Relaxed surfaces of YMoO3 (Pnma)

Miller indices refer to the conventional cell with roughly a = 5.9 Å, b = 8.1 Å, c = 5.5 Å. A slab's termination, or an adsorbate's site, needn't be the most stable one. Unless it was free, the lattice is the bulk crystal's, which may come from another functional.

A (010) slab with H added as an adsorbate (1 H, 4 Mo, 12 O and 4 Y atoms, net moment 1 μB), relaxed in r2SCAN+U with the first 7 atoms held:
21
Lattice="5.4317 0 0 0 5.8018 0 0 0 23.1515" pbc="T T F"
Mo 2.801 3.274 6.558
O 1.451 1.953 6.841
O 1.715 4.751 6.829
O 3.628 2.503 8.204
Y 0.229 3.397 8.225
Y 2.496 0.466 8.289
O 4.484 5.298 8.357
O 0.951 1.786 9.68
O 1.604 4.701 9.675
Mo 5.306 5.796 10.215
Mo 2.652 2.946 10.25
O 3.628 1.15 10.715
O 4.301 4.073 10.962
O 1.839 3.356 12.105
Y 2.727 5.461 12.107
O 0.658 0.37 12.262
Y 5.257 2.471 12.26
O 3.925 0.927 13.564
Mo 5.219 5.355 13.936
O 5.276 3.37 14.397
H 4.612 2.888 14.903

A (010) slab with H added as an adsorbate (1 H, 4 Mo, 12 O and 4 Y atoms, net moment 1 μB), relaxed in r2SCAN+U with the first 7 atoms held:
21
Lattice="5.4317 0 0 0 5.8018 0 0 0 23.1515" pbc="T T F"
Mo 2.801 3.274 6.558
O 1.451 1.953 6.841
O 1.715 4.751 6.829
O 3.628 2.503 8.204
Y 0.229 3.397 8.225
Y 2.496 0.466 8.289
O 4.484 5.298 8.357
O 0.947 1.782 9.658
O 1.604 4.71 9.7
Mo 5.286 0.01 10.222
Mo 2.657 2.927 10.225
O 3.588 1.12 10.734
O 4.288 4.078 10.932
O 1.867 3.324 12.074
Y 2.65 5.401 12.084
O 0.579 0.4 12.31
Y 5.259 2.561 12.297
O 3.792 1.061 13.612
Mo 5.199 5.3 13.964
O 5.272 3.512 14.265
H 3.408 1.485 14.386

A (010) slab with H added as an adsorbate (1 H, 4 Mo, 12 O and 4 Y atoms, net moment 1 μB), relaxed in r2SCAN+U with the first 7 atoms held:
21
Lattice="5.4317 0 0 0 5.8018 0 0 0 23.1515" pbc="T T F"
Mo 2.801 3.274 6.558
O 1.451 1.953 6.841
O 1.715 4.751 6.829
O 3.628 2.503 8.204
Y 0.229 3.397 8.225
Y 2.496 0.466 8.289
O 4.484 5.298 8.357
O 1.59 4.662 9.615
O 0.97 1.802 9.688
Mo 5.35 0.007 10.208
Mo 2.67 2.956 10.264
O 3.693 1.174 10.849
O 4.314 4.111 10.925
O 1.856 3.402 12.123
O 0.887 0.414 12.178
Y 5.286 2.501 12.164
Y 2.926 5.368 12.326
O 4.321 1.034 13.669
O 4.591 4.015 13.738
Mo 0.17 5.494 13.904
H 1.879 5.498 14.446

A (010) slab with H added as an adsorbate (1 H, 4 Mo, 12 O and 4 Y atoms, net moment 3 μB), relaxed in r2SCAN+U with the first 7 atoms held:
21
Lattice="5.4317 0 0 0 5.8018 0 0 0 23.1515" pbc="T T F"
Mo 2.801 3.274 6.558
O 1.451 1.953 6.841
O 1.715 4.751 6.829
O 3.628 2.503 8.204
Y 0.229 3.397 8.225
Y 2.496 0.466 8.289
O 4.484 5.298 8.357
O 1.019 1.786 9.648
O 1.604 4.673 9.647
Mo 5.339 0.047 10.239
Mo 2.707 2.935 10.252
O 4.32 4.115 10.915
O 3.755 1.237 11.058
O 1.898 3.352 12.103
O 0.817 0.467 12.16
Y 5.324 2.636 12.302
Y 2.81 5.3 12.268
O 4.513 4.435 13.652
Mo 0.206 0.016 14.055
O 5.221 1.693 14.382
H 1.87 5.421 14.433

A (010) slab with H added as an adsorbate (1 H, 4 Mo, 12 O and 4 Y atoms, net moment 1 μB), relaxed in r2SCAN+U with the first 7 atoms held:
21
Lattice="5.4317 0 0 0 5.8018 0 0 0 23.1515" pbc="T T F"
Mo 2.801 3.274 6.558
O 1.451 1.953 6.841
O 1.715 4.751 6.829
O 3.628 2.503 8.204
Y 0.229 3.397 8.225
Y 2.496 0.466 8.289
O 4.484 5.298 8.357
O 0.982 1.769 9.631
O 1.609 4.692 9.676
Mo 5.33 0.007 10.214
Mo 2.633 2.944 10.289
O 3.672 1.19 10.753
O 4.301 4.079 11.028
Y 2.743 5.439 12.076
O 0.769 0.481 12.168
O 1.767 3.371 12.157
Y 5.158 2.377 12.328
O 3.972 0.653 13.558
Mo 0.044 5.207 13.859
O 4.946 3.283 14.408
H 4.476 2.819 15.102

A (010) slab (4 Mo, 12 O and 4 Y atoms), relaxed in r2SCAN+U with the first 7 atoms held:
20
Lattice="5.4317 0 0 0 5.8018 0 0 0 23.1515" pbc="T T F"
Mo 2.801 3.274 6.558
O 1.451 1.953 6.841
O 1.715 4.751 6.829
O 3.628 2.503 8.204
Y 0.229 3.397 8.225
Y 2.496 0.466 8.289
O 4.484 5.298 8.357
O 0.95 1.774 9.652
O 1.597 4.699 9.678
Mo 5.305 0.001 10.217
Mo 2.635 2.934 10.248
O 3.616 1.146 10.719
O 4.282 4.087 10.979
O 1.803 3.328 12.087
Y 2.712 5.411 12.097
O 0.695 0.4 12.268
Y 5.186 2.467 12.273
O 3.926 0.781 13.54
Mo 5.354 5.386 13.987
O 4.872 3.644 14.094
